Relaxed structures: amorphous Ga13Si7Te59.2Se20.8

A learned potential made each cell by melting and quenching, and set its density. DFT then relaxed only the atoms.

A cell of the glass (Ga10Se17Si6Te48), relaxed in r2SCAN-D3:
81
Lattice="14.0265 0 0 0 14.0265 0 0 0 14.0265" pbc="T T T"
Se 6.866 5.568 0.23
Te 8.995 13.429 0.238
Se 10.934 6.516 0.379
Te 7.914 9.569 0.467
Ga 3.466 11.839 0.61
Se 9.559 3.206 0.828
Te 2.092 0.095 1.102
Ga 2.587 7.108 1.076
Te 5.766 1.317 1.484
Ga 9.641 8.052 1.773
Te 3.387 4.827 1.942
Te 13.382 3.292 1.957
Ga 11.026 4.724 2.096
Te 10.629 13.502 2.501
Te 11.669 9.392 2.836
Te 6.245 13.042 2.831
Te 1.864 8.836 2.903
Te 3.952 11.177 3.215
Te 0.787 12.805 3.164
Te 6.406 3.279 3.483
Te 8.187 6.692 3.49
Te 6.18 9.427 3.647
Se 2.592 2.313 4.22
Te 10.525 5.606 4.488
Te 9.187 12.476 4.542
Te 12.89 2.064 4.558
Se 0.216 5.781 4.607
Si 1.086 0.732 4.744
Ga 2.117 7.226 4.944
Te 10.079 9.778 4.997
Te 7.201 1.598 5.446
Ga 0.948 3.692 5.397
Se 9.727 1.75 5.76
Te 4.313 6.209 5.799
Se 0.087 10.599 5.921
Ga 5.384 8.585 6.059
Ga 11.818 10.581 6.863
Te 1.889 0.135 7.038
Te 6.049 12.577 7.032
Te 1.455 8.722 7.087
Te 3.748 10.41 7.109
Te 11.743 13.131 7.191
Te 10.577 3.611 7.399
Ga 0.13 12.415 7.727
Te 8.175 10.995 7.882
Te 0.86 3.405 7.976
Te 7.23 8.428 7.961
Te 4.535 2.764 8.141
Te 7.006 3.947 8.055
Te 13.518 5.86 8.118
Se 11.681 9.244 8.858
Te 5.106 0.228 9.191
Te 11.824 2.16 9.381
Se 0.873 11.309 9.717
Te 8.026 0.743 10.333
Si 12.853 10.534 10.335
Si 7.043 4.552 10.494
Se 5.352 6.113 10.737
Te 9.346 5.436 10.849
Te 13.063 5.617 10.812
Se 2.201 7.983 10.759
Te 4.643 10.979 10.895
Te 11.709 12.719 11.05
Te 1.587 0.583 11.342
Se 10.217 1.822 11.376
Te 6.549 2.464 11.896
Si 0.288 7.513 11.919
Te 1.468 3.244 12.078
Se 7.678 8.574 12.142
Si 3.208 9.431 12.218
Se 12.907 9.303 12.263
Si 6.133 6.997 12.683
Te 9.982 11.293 12.925
Te 5.575 12.241 13.217
Te 13.811 13.522 13.159
Te 3.781 3.991 13.382
Ga 9.118 5.179 13.413
Se 1.78 10.496 13.587
Se 4.464 8.243 13.819
Te 11.895 1.905 13.997
Se 0.526 6.569 13.956

A cell of the glass (Ga10Se16Si5Te46), relaxed in r2SCAN-D3:
77
Lattice="13.7967 0 0 0 13.7967 0 0 0 13.7967" pbc="T T T"
Se 8.728 7.418 0.193
Te 7.723 3.817 0.284
Se 3.742 13.158 0.251
Ga 12.211 4.165 0.419
Si 6.873 6.165 0.547
Si 8.457 11.319 0.483
Te 5.256 2.696 0.676
Te 7.978 13.767 0.7
Te 0.912 4.741 1.233
Se 4.848 9.67 1.56
Si 0.128 12.851 1.913
Se 0.843 1.171 2.115
Ga 10.146 6.87 2.06
Ga 3.543 11.705 2.143
Te 12.293 8.326 2.434
Se 11.069 4.641 2.597
Se 5.945 6.105 2.667
Se 1.318 11.193 2.826
Te 8.569 10.424 2.923
Ga 13.193 5.923 3.043
Te 10.728 1.05 3.231
Te 11.764 12.344 3.211
Te 5.029 1.976 3.287
Ga 4.533 7.991 3.258
Se 2.194 7.732 3.355
Ga 6.077 10.641 3.495
Se 4.855 12.564 3.985
Te 8.523 7.085 4.233
Te 3.991 4.212 4.598
Te 8.39 4.336 4.966
Te 8.19 0.549 5.234
Se 0.122 5.525 5.331
Se 5.715 8.816 5.277
Te 12.224 2.22 5.4
Si 1.439 7.379 5.45
Te 0.017 0.156 6.023
Te 2.352 2.22 6.045
Te 10.432 8.163 6.097
Te 2.463 10.864 6.165
Te 0.143 9.381 6.302
Te 9.123 12.033 6.362
Te 6.137 4.564 6.47
Si 4.044 9.05 6.891
Se 3.038 6.996 7.061
Te 6.25 13.691 7.382
Te 11.527 6.177 7.619
Te 11.556 12.597 7.658
Te 3.793 1.419 8.308
Te 11.054 1.385 8.682
Te 8 3.48 8.723
Te 5.229 9.607 9.016
Te 0.446 4.713 9.11
Te 7.327 7.751 9.177
Ga 7.337 1.061 9.527
Te 0.174 12.009 9.693
Te 1.04 1.919 9.772
Se 10.156 6.368 9.806
Te 12.776 9.548 10.031
Te 6.167 5.616 10.515
Te 10.075 3.858 10.594
Te 9.557 0.417 10.782
Te 1.985 5.867 10.985
Te 10.3 10.166 10.997
Te 5.357 1.107 11.189
Te 2.237 12.174 11.707
Te 2.61 9.495 11.81
Te 1.886 2.275 12.305
Te 6.891 10.639 12.429
Se 11.819 5.915 12.681
Te 5.056 6.852 12.764
Ga 0.321 6.435 12.964
Ga 5.942 13.035 12.977
Se 11.529 2.061 13.415
Se 13.513 12.572 13.434
Ga 13.706 1.23 13.658
Te 10.835 10.598 13.683
Te 0.592 8.878 13.783

A cell of the glass (Ga10Se16Si6Te46), relaxed in r2SCAN-D3:
78
Lattice="13.8412 0 0 0 13.8412 0 0 0 13.8412" pbc="T T T"
Te 0.5 7.63 0.273
Te 4.564 8.33 0.829
Te 11.793 8.432 0.835
Ga 13.669 5.128 0.959
Se 5.437 12.054 1.142
Te 9.353 12.646 1.485
Te 11.288 4.507 1.663
Te 8.552 9.802 1.692
Si 5.999 10.065 2.089
Ga 3.459 4.777 2.206
Te 4.63 2.471 2.332
Se 12.303 10.451 2.286
Te 12.621 0.646 2.591
Te 7.02 13.512 2.613
Te 7.57 4.418 2.708
Te 8.724 7.056 2.931
Te 1.326 1.082 3.445
Te 1.052 4.677 3.351
Se 4.555 6.505 3.395
Se 1.555 8.843 3.627
Te 2.351 12.387 3.557
Te 9.017 2.238 3.759
Si 13.23 9.463 4.136
Te 5.592 9.842 4.541
Si 0.995 6.893 4.69
Ga 5.861 4.982 4.774
Te 12.353 7.234 4.981
Te 4.751 2.669 5.109
Ga 7.568 8.158 5.062
Te 9.669 9.579 5.832
Te 12.902 11.312 5.775
Te 1.784 11.941 6.233
Te 8.535 12.042 6.227
Te 9.686 3.09 6.333
Te 11.735 1.123 6.505
Te 2.542 6.616 6.648
Te 7.086 6.173 6.675
Se 1.609 1.991 7.432
Se 12.711 4.546 7.402
Te 4.553 13.034 7.395
Te 5.919 10.684 7.917
Ga 10.079 13.33 7.997
Si 13.358 2.494 8.116
Ga 0.692 5.826 8.276
Se 5.041 3.193 8.63
Se 8.366 1.009 8.701
Te 3.393 9.194 8.812
Te 11.04 11.25 9.187
Se 0.964 12.322 9.232
Ga 2.805 2.643 9.421
Te 13.079 7.747 9.421
Te 8.623 8.606 9.544
Ga 3.234 12.877 9.731
Se 8.077 4.536 10.197
Se 1.842 4.823 10.166
Se 12.84 1.954 10.264
Si 5.791 4.377 10.396
Te 7.434 13.176 10.424
Se 5.236 6.581 10.487
Si 7.514 6.703 10.745
Te 4.737 10.752 10.736
Te 1.271 8.779 11.125
Ga 13.654 4.007 11.243
Te 11.776 5.843 11.267
Ga 0.268 11.487 11.326
Te 3.192 1.002 11.4
Se 11.756 11.693 11.581
Te 8.535 9.585 12.292
Te 6.977 0.941 12.59
Te 5.251 3.611 12.84
Se 8.175 7.097 12.912
Te 9.969 4.136 13.146
Te 3.188 10.219 13.139
Te 9.691 1.182 13.287
Se 0.968 3.453 13.422
Te 3.15 5.409 13.458
Te 13.056 0.745 13.718
Te 1.104 12.439 13.674

A cell of the glass (Ga10Se16Si5Te45), relaxed in r2SCAN-D3:
76
Lattice="13.7304 0 0 0 13.7304 0 0 0 13.7304" pbc="T T T"
Te 8.084 11.827 0.042
Ga 11.01 4.544 0.061
Se 13.334 5.147 0.11
Te 9.47 8.562 0.17
Te 6.638 8.426 0.488
Te 3.606 11.367 0.615
Se 13.029 1.116 0.817
Te 9.234 0.494 0.857
Te 3.946 5.013 1.03
Te 2.378 2.782 1.205
Si 0.051 12.693 1.249
Se 11.949 11.376 1.359
Te 6.68 4.401 1.532
Te 3.394 8.779 1.631
Te 13.128 7.573 2.066
Te 9.945 4.119 2.324
Ga 10.568 12.778 2.674
Se 1.425 12.792 3.024
Te 0.679 3.796 3.125
Ga 11.28 6.245 3.351
Te 5.423 1.703 3.645
Te 9.288 8.078 3.723
Se 4.855 8.988 3.737
Te 8.568 11.496 3.717
Te 12.741 9.481 4.042
Se 11.429 0.808 4.133
Ga 0.024 0.026 4.661
Te 4.201 3.942 4.756
Te 6.558 5.418 4.828
Te 4.358 13.487 5.21
Te 1.276 2.214 5.384
Te 12.259 5.234 5.512
Se 2.196 7.006 5.637
Si 3.639 8.751 5.673
Ga 0.541 8.744 5.971
Te 8.317 3.898 6.206
Si 11.182 13.546 6.251
Te 9.02 8.109 6.411
Te 9.04 12.158 6.382
Te 2.301 10.668 6.544
Se 13.072 12.35 6.482
Se 5.589 8.559 6.936
Ga 11.276 6.976 7.108
Se 5.94 10.923 7.149
Te 5.844 0.485 7.422
Te 11.075 1.803 7.831
Se 12.664 8.875 7.839
Te 0.104 2 8.258
Te 2.829 3.964 8.255
Te 4.979 5.786 8.526
Te 7.067 4.045 8.792
Te 10.546 5.522 9.156
Ga 6.971 11.052 9.314
Te 3.879 0.107 9.365
Te 2.673 8.849 9.483
Se 8.334 13.046 9.564
Ga 0.18 8.186 9.814
Te 13.219 5.541 9.906
Te 9.077 9.51 9.866
Te 7.259 7.469 10.351
Te 2.601 3.832 11.052
Te 0.808 1.786 11.155
Se 5.47 10.948 11.181
Te 4.845 1.585 11.416
Ga 9.302 11.809 11.4
Te 7.882 1.942 11.492
Te 11.827 12.53 11.483
Te 10.879 2.725 11.756
Si 5.697 8.802 11.848
Te 3.439 7.672 11.938
Se 13.127 8.964 11.94
Ga 12.532 6.743 12.245
Te 6.986 4.35 12.457
Se 10.062 6.436 12.503
Si 11.349 0.626 13.083
Se 1.363 11.85 13.273

A cell of the glass (Ga10Se16Si6Te46), relaxed in r2SCAN-D3:
78
Lattice="13.8412 0 0 0 13.8412 0 0 0 13.8412" pbc="T T T"
Te 3.686 9.425 0.274
Te 1.805 5.422 0.394
Te 12.659 10.379 0.372
Se 11.543 6.628 0.526
Te 4.906 12.65 0.526
Ga 0.162 3.404 0.84
Ga 9.199 6.265 0.801
Si 3.818 4.226 1.255
Te 7.956 9.711 1.301
Te 6.014 1.192 1.382
Te 1.539 1.254 1.532
Te 10.373 11.95 1.641
Te 11.697 0.694 2.036
Te 9.482 2.294 1.984
Se 5.002 5.995 2.116
Te 2.59 10.254 2.645
Se 12.561 3.943 2.729
Se 1.054 8.197 2.696
Te 3.215 2.631 3.177
Te 8.878 6.095 3.446
Te 6.641 4.575 3.502
Se 11.284 8.46 3.914
Ga 11.085 10.871 4.002
Te 8.466 13.388 4.02
Si 13.465 8.965 4.347
Se 13.426 11.238 4.378
Te 0.285 4.949 4.508
Te 5.761 13.143 4.51
Te 0.416 0.986 5.24
Se 10.786 2.6 5.516
Te 2.459 12.981 5.545
Te 5.083 7.441 5.619
Te 7.582 8.691 5.598
Se 9.619 11.8 5.68
Te 5.778 1.395 6.296
Te 0.752 7.746 6.288
Ga 12.262 4.326 6.406
Te 2.881 4.09 6.5
Se 10.814 6.155 6.766
Te 7.488 4.644 7.03
Si 1.311 2.227 7.271
Te 10.21 1.514 7.707
Ga 12.426 7.545 7.789
Te 11.606 9.982 7.84
Te 0.794 12.535 7.939
Se 8.063 8.675 8.044
Se 5.112 11.765 7.997
Se 4.546 7.467 8.098
Si 4.654 0.181 8.246
Te 13.397 3.402 8.602
Ga 6.764 6.671 8.608
Si 2.362 0.638 8.672
Te 4.172 3.667 8.934
Te 8.607 3.289 9.121
Si 6.442 12.061 9.836
Te 8.991 12.074 9.766
Se 12.95 6.601 9.977
Se 12.623 13.095 10.049
Ga 12.648 10.668 10.053
Te 10.545 5.891 10.339
Te 1.524 10.479 10.288
Te 5.969 0.631 10.382
Te 6.785 5.71 11.034
Te 2.658 4.593 11.145
Te 2.199 0.982 11.169
Te 5.968 10.116 11.334
Te 4.256 6.854 11.426
Ga 0.681 12.774 11.485
Te 11.288 9.597 11.978
Te 8.846 13.147 12.304
Te 12.864 2.969 12.421
Te 1.448 8.744 12.631
Ga 11.247 4.911 12.731
Te 4.997 2.904 13.288
Ga 7.052 11.455 13.304
Se 7.783 7.791 13.449
Te 8.851 3.801 13.489
Se 0.297 12.427 13.837

A cell of the glass (Ga10Se17Si5Te47), relaxed in r2SCAN-D3:
79
Lattice="13.9187 0 0 0 13.9187 0 0 0 13.9187" pbc="T T T"
Se 8.92 10.088 0.052
Te 1.59 5.89 0.207
Se 5.324 8.149 0.219
Se 7.245 2.202 0.354
Te 10.495 13.469 0.515
Ga 7.697 8.124 0.645
Te 0.035 2.157 0.871
Te 1.796 9.763 0.932
Ga 8.297 4.238 1.005
Te 11.723 8.095 0.982
Te 1.532 12.65 1.361
Ga 9.049 1.397 1.663
Te 2.564 1.595 1.817
Se 10.486 3.389 1.824
Te 3.15 4.729 2.184
Te 12.913 6.061 2.434
Se 5.505 13.703 2.444
Se 7.437 5.058 3.114
Te 2.988 8.607 3.067
Te 11.51 11.541 3.052
Te 7.961 7.834 3.232
Te 4.732 11.424 3.34
Te 8.441 10.722 3.485
Te 12.581 0.391 3.672
Ga 9.687 4.416 3.922
Te 8.808 0.57 4.156
Si 6.304 0.583 4.423
Se 0.727 2.442 4.534
Se 11.324 6.098 4.455
Te 2.371 12.305 4.524
Te 1.758 4.996 4.65
Se 5.31 2.569 4.948
Te 1.027 8.361 5.086
Te 12.412 10.84 5.481
Te 9.202 2.931 6.068
Te 4.645 5.511 6.079
Te 8.608 10.654 6.229
Te 12.795 2.854 6.288
Te 12.859 13.603 6.323
Ga 2.179 10.373 6.418
Se 5.915 13.389 6.374
Si 5.041 1.517 6.989
Te 9.09 7.997 6.953
Te 4.674 9.517 7.013
Te 12.562 8.014 7.385
Te 2.624 1.362 7.715
Te 0.935 4.159 7.943
Te 6.933 6.284 7.879
Te 9.418 4.998 8.111
Te 3.599 7.085 8.051
Se 1.197 11.279 8.393
Se 6.109 2.412 8.776
Ga 13.199 10.018 8.992
Te 11.206 1.746 9.15
Te 13.017 5.952 9.16
Se 11.239 11.436 9.223
Se 4.618 12.422 9.479
Ga 4.82 10.116 9.663
Ga 3.907 2.36 9.771
Te 3.055 4.85 10.317
Te 13.545 0.727 10.425
Se 6.886 9.066 10.701
Te 7.959 12.89 10.821
Si 11.882 12.778 10.911
Se 3.341 8.736 11
Te 13.588 8.892 11.385
Te 9.96 2.391 11.536
Te 5.574 5.363 11.498
Ga 5.299 13.129 11.637
Si 5.25 7.878 11.9
Si 10.006 13.834 11.994
Te 3.82 1.275 12.179
Te 1.68 12.926 12.35
Te 11.145 7.168 12.412
Ga 7.303 10.866 12.447
Te 0.845 3.646 12.611
Te 13.053 11.268 12.721
Te 8.493 6.045 13.046
Se 5.264 11.583 13.386
